Relaxed structures: Fm-3m Cs2PtCl6(110) on I-42d CuInSe2(110)

2 cells of Cs2PtCl6(110) on 3 of CuInSe2(110), with [1-10] along [1-11]; the film is strained by −0.9% and −1.3% in the plane and +1.0% along its normal. The learned potential PET-MAD placed the film on the substrate, for up to three pairs of terminations. DFT then relaxed up to 6 Å on each side of the interface, with the rest of the substrate held and the rest of the film rigid, and the same atoms of each slab alone.

The interface (72 Cl, 24 Cs, 33 Cu, 33 In, 12 Pt and 66 Se atoms), relaxed in r2SCAN+rVV10:
240
Lattice="7.1032 0 0 -0.067 20.0671 0 0 0 57.6" pbc="T T F"
Se 2.552 0.927 6.61
Se 0.162 7.616 6.61
Se 4.876 14.305 6.61
Se 4.715 4.078 6.777
Se 2.325 10.767 6.777
Se 7.038 17.456 6.777
Cu 2.667 3.074 7.498
In 5.195 6.515 7.481
Cu 0.277 9.763 7.498
In 2.805 13.204 7.481
Cu 4.99 16.452 7.498
In 0.415 19.893 7.481
Cu 3.309 0.126 8.719
Cu 0.919 6.815 8.719
Cu 5.632 13.504 8.719
Se 1.193 4.343 8.822
Se 5.906 11.032 8.822
Se 3.516 17.721 8.822
In 5.916 3.265 8.924
In 3.526 9.954 8.924
In 1.136 16.643 8.924
Se 5.732 0.689 9.054
Se 3.342 7.378 9.054
Se 0.952 14.067 9.054
Se 2.285 0.762 10.823
Se 6.998 7.451 10.823
Se 4.608 14.14 10.823
In 2.359 3.377 10.946
Cu 4.705 6.684 10.93
In -0.031 10.066 10.946
Cu 2.314 13.372 10.93
In 4.682 16.756 10.946
Cu 7.028 20.061 10.93
Se 4.801 4.273 11.081
Se 2.411 10.962 11.081
Se 0.021 17.651 11.081
Se 5.988 0.937 12.871
Se 3.598 7.626 12.871
Se 1.207 14.315 12.871
In 3.552 0 12.995
Cu 5.908 3.345 12.995
In 1.161 6.689 12.995
Cu 3.518 10.034 12.995
In 5.875 13.378 12.995
Cu 1.128 16.723 12.995
Se 1.099 4.08 13.118
Se 5.812 10.769 13.118
Se 3.422 17.458 13.118
Se 4.65 4.08 14.917
Se 2.26 10.769 14.917
Se 6.973 17.458 14.917
In 0 0 15.04
Cu 2.357 3.345 15.04
In 4.713 6.689 15.04
Cu -0.034 10.034 15.04
In 2.323 13.378 15.04
Cu 4.68 16.723 15.04
Se 2.436 0.937 15.164
Se 0.046 7.626 15.164
Se 4.759 14.315 15.164
Se 1.241 4.282 16.962
Se 5.954 10.971 16.962
Se 3.564 17.66 16.962
Cu 3.552 0 17.086
In 5.908 3.345 17.086
Cu 1.161 6.689 17.086
In 3.518 10.034 17.086
Cu 5.875 13.378 17.086
In 1.128 16.723 17.086
Se 5.845 0.735 17.209
Se 3.455 7.424 17.209
Se 1.065 14.113 17.209
Se 2.294 0.735 19.008
Se 7.007 7.424 19.008
Se 4.617 14.113 19.008
Cu 0 0 19.131
In 2.357 3.345 19.131
Cu 4.713 6.689 19.131
In -0.034 10.034 19.131
Cu 2.323 13.378 19.131
In 4.68 16.723 19.131
Se 4.793 4.282 19.255
Se 2.403 10.971 19.255
Se 0.012 17.66 19.255
Se 5.988 0.937 21.054
Se 3.598 7.626 21.054
Se 1.207 14.315 21.054
In 3.552 0 21.177
Cu 5.908 3.345 21.177
In 1.161 6.689 21.177
Cu 3.518 10.034 21.177
In 5.875 13.378 21.177
Cu 1.128 16.723 21.177
Se 1.099 4.08 21.301
Se 5.812 10.769 21.301
Se 3.422 17.458 21.301
Se 2.232 10.778 23.047
Se 4.672 4.072 23.106
Se 6.992 17.473 23.106
In 7.092 0.011 23.231
In 4.7 6.685 23.23
In 2.28 13.381 23.241
Cu 4.702 16.701 23.212
Se 2.425 0.963 23.308
Cu 2.365 3.387 23.251
Cu 7.037 10.066 23.265
Se 0.028 7.645 23.356
Se 4.733 14.291 23.372
Se 1.222 4.43 25.097
Se 3.598 17.709 25.108
Cu 3.566 0.091 25.232
In 3.547 10.015 25.169
Se 5.927 11.054 25.168
In 5.967 3.366 25.283
Se 0.927 14.176 25.343
In 1.169 16.785 25.292
Se 5.858 0.756 25.407
Cu 0.965 6.859 25.448
Se 3.391 7.422 25.369
Cu 5.611 13.498 25.518
Cu 2.667 13.302 26.634
In 2.68 2.995 26.655
Cu 5.085 6.491 26.717
In 4.974 16.337 26.809
In 0.07 9.786 27.071
Se 2.338 0.584 27.174
Se 2.357 11.014 27.203
Cu 0.027 19.945 27.185
Se 4.796 4.24 27.437
Se 0.028 17.569 27.492
Se -0.013 7.316 27.553
Se 4.623 14.003 27.636
Cl 0.188 0.7 29.489
Cl 4.103 0.668 29.581
Cl 0.308 10.743 29.624
Cl 4.187 10.655 29.592
Pt 5.732 0.655 31.238
Cs 2.236 8.182 31.204
Cs 2.269 13.176 31.232
Cs 2.118 18.295 31.201
Cl 5.672 18.373 31.184
Cl 5.743 2.997 31.267
Cs 2.216 3.064 31.294
Cl 5.796 8.337 31.263
Pt 5.777 10.676 31.286
Cl 5.775 13.016 31.299
Cl 0.371 0.633 32.894
Cl 4.096 0.626 32.942
Cl 0.381 10.681 32.946
Cl 4.116 10.658 32.924
Cl 0.597 5.662 33.145
Cl 3.892 5.661 33.141
Cl 0.566 15.701 33.14
Cl 3.857 15.718 33.138
Cs 5.803 3.116 34.811
Cl 2.248 3.33 34.818
Pt 2.247 5.666 34.805
Cl 2.247 8.003 34.798
Cs 5.801 8.185 34.833
Cs 5.778 13.179 34.836
Cl 2.224 13.365 34.8
Pt 2.213 15.704 34.803
Cl 2.204 18.038 34.804
Cs 5.756 18.241 34.799
Cl 0.601 5.667 36.461
Cl 3.892 5.669 36.461
Cl 0.567 15.701 36.461
Cl 3.859 15.702 36.461
Cl 0.358 0.652 36.767
Cl 4.169 0.65 36.767
Cl 0.324 10.685 36.767
Cl 4.136 10.684 36.767
Pt 5.815 0.651 38.427
Cl 5.81 2.988 38.428
Cs 2.255 3.168 38.426
Cs 2.239 8.168 38.429
Cl 5.786 8.348 38.427
Pt 5.782 10.685 38.427
Cl 5.777 13.022 38.428
Cs 2.221 13.201 38.426
Cs 2.205 18.202 38.429
Cl 5.753 18.381 38.427
Cl 0.358 0.652 40.088
Cl 4.169 0.65 40.088
Cl 0.324 10.686 40.088
Cl 4.136 10.684 40.088
Cl 0.601 5.667 40.394
Cl 3.893 5.669 40.394
Cl 0.567 15.7 40.394
Cl 3.859 15.702 40.394
Cs 5.807 3.152 42.056
Cl 2.251 3.331 42.053
Pt 2.247 5.668 42.054
Cl 2.242 8.005 42.055
Cs 5.79 8.184 42.053
Cs 5.773 13.185 42.056
Cl 2.218 13.364 42.053
Pt 2.213 15.701 42.054
Cl 2.208 18.038 42.055
Cs 5.756 18.218 42.053
Cl 0.601 5.667 43.714
Cl 3.892 5.669 43.715
Cl 0.567 15.701 43.714
Cl 3.859 15.702 43.715
Cl 0.358 0.652 44.02
Cl 4.169 0.65 44.02
Cl 0.324 10.685 44.02
Cl 4.136 10.684 44.02
Pt 5.815 0.653 45.682
Cl 5.811 2.992 45.682
Cs 2.257 3.181 45.668
Cs 2.24 8.154 45.672
Cl 5.787 8.348 45.678
Pt 5.782 10.686 45.682
Cl 5.777 13.025 45.682
Cs 2.224 13.215 45.668
Cs 2.207 18.187 45.672
Cl 5.753 18.382 45.678
Cl 4.173 0.647 47.349
Cl 0.355 0.652 47.35
Cl 0.322 10.686 47.35
Cl 4.14 10.68 47.349
Cl 0.596 5.663 47.627
Cl 3.9 5.666 47.63
Cl 0.562 15.697 47.627
Cl 3.867 15.699 47.63
Cs 5.806 3.226 49.279
Cl 2.249 3.326 49.296
Pt 2.246 5.667 49.299
Cl 2.241 8.007 49.3
Cs 5.794 8.106 49.273
Cs 5.773 13.259 49.279
Cl 2.216 13.36 49.296
Pt 2.212 15.7 49.299
Cl 2.208 18.041 49.3
Cs 5.761 18.14 49.273
Cl 0.598 5.662 50.943
Cl 3.89 5.665 50.947
Cl 0.564 15.696 50.943
Cl 3.856 15.698 50.947

The strained slab of Fm-3m Cs2PtCl6(110) alone (72 Cl, 24 Cs and 12 Pt atoms), relaxed in r2SCAN+rVV10:
108
Lattice="7.1032 0 0 -0.067 20.0671 0 0 0 34.56" pbc="T T F"
Cl 0.359 0.656 6.6
Cl 4.178 0.654 6.6
Cl 0.323 10.69 6.6
Cl 4.141 10.688 6.601
Pt 5.821 0.655 8.242
Pt 5.785 10.69 8.242
Cl 5.819 2.994 8.252
Cs 2.267 3.09 8.255
Cs 2.238 8.257 8.256
Cl 5.788 8.351 8.255
Cl 5.782 13.029 8.251
Cs 2.23 13.124 8.253
Cs 2.208 18.29 8.254
Cl 5.757 18.383 8.254
Cl 0.375 0.658 9.913
Cl 4.164 0.655 9.914
Cl 0.339 10.693 9.912
Cl 4.129 10.69 9.914
Cl 0.608 5.672 10.177
Cl 3.896 5.676 10.178
Cl 0.574 15.706 10.178
Cl 3.863 15.709 10.178
Cs 5.811 3.144 11.846
Cl 2.256 3.337 11.842
Pt 2.252 5.674 11.841
Cl 2.248 8.011 11.842
Cs 5.797 8.206 11.849
Cs 5.777 13.178 11.846
Cl 2.222 13.37 11.842
Pt 2.218 15.707 11.841
Cl 2.215 18.044 11.842
Cs 5.765 18.238 11.849
Cl 0.606 5.674 13.501
Cl 3.898 5.676 13.501
Cl 0.572 15.707 13.501
Cl 3.864 15.709 13.501
Cl 0.363 0.658 13.807
Cl 4.174 0.657 13.807
Cl 0.329 10.692 13.807
Cl 4.141 10.69 13.807
Pt 5.82 0.658 15.467
Cl 5.815 2.995 15.468
Cs 2.26 3.174 15.466
Cs 2.244 8.175 15.469
Cl 5.791 8.354 15.467
Pt 5.787 10.691 15.467
Cl 5.782 13.028 15.468
Cs 2.226 13.208 15.466
Cs 2.21 18.209 15.469
Cl 5.758 18.388 15.467
Cl 0.363 0.659 17.128
Cl 4.174 0.657 17.128
Cl 0.329 10.692 17.128
Cl 4.141 10.691 17.128
Cl 0.606 5.673 17.434
Cl 3.898 5.675 17.434
Cl 0.572 15.707 17.434
Cl 3.864 15.709 17.434
Cs 5.812 3.158 19.096
Cl 2.256 3.337 19.093
Pt 2.252 5.675 19.094
Cl 2.247 8.012 19.095
Cs 5.795 8.191 19.093
Cs 5.779 13.192 19.096
Cl 2.223 13.371 19.093
Pt 2.218 15.708 19.094
Cl 2.213 18.045 19.095
Cs 5.761 18.224 19.093
Cl 0.606 5.674 20.754
Cl 3.898 5.676 20.755
Cl 0.572 15.707 20.754
Cl 3.864 15.709 20.755
Cl 0.363 0.658 21.06
Cl 4.174 0.657 21.06
Cl 0.329 10.692 21.06
Cl 4.141 10.69 21.06
Pt 5.82 0.659 22.722
Cl 5.816 2.998 22.722
Cs 2.262 3.188 22.708
Cs 2.245 8.16 22.712
Cl 5.792 8.355 22.718
Pt 5.787 10.693 22.722
Cl 5.782 13.032 22.722
Cs 2.229 13.222 22.708
Cs 2.212 18.194 22.712
Cl 5.758 18.389 22.718
Cl 0.36 0.659 24.39
Cl 4.178 0.653 24.389
Cl 0.327 10.692 24.39
Cl 4.145 10.687 24.389
Cl 0.601 5.67 24.667
Cl 3.905 5.672 24.67
Cl 0.567 15.703 24.667
Cl 3.872 15.706 24.67
Cs 5.812 3.232 26.319
Cl 2.254 3.333 26.336
Pt 2.251 5.673 26.339
Cl 2.246 8.014 26.34
Cs 5.799 8.113 26.313
Cs 5.778 13.266 26.319
Cl 2.221 13.367 26.336
Pt 2.217 15.707 26.339
Cl 2.213 18.047 26.34
Cs 5.766 18.146 26.313
Cl 0.603 5.669 27.983
Cl 3.895 5.671 27.987
Cl 0.569 15.702 27.983
Cl 3.862 15.705 27.987
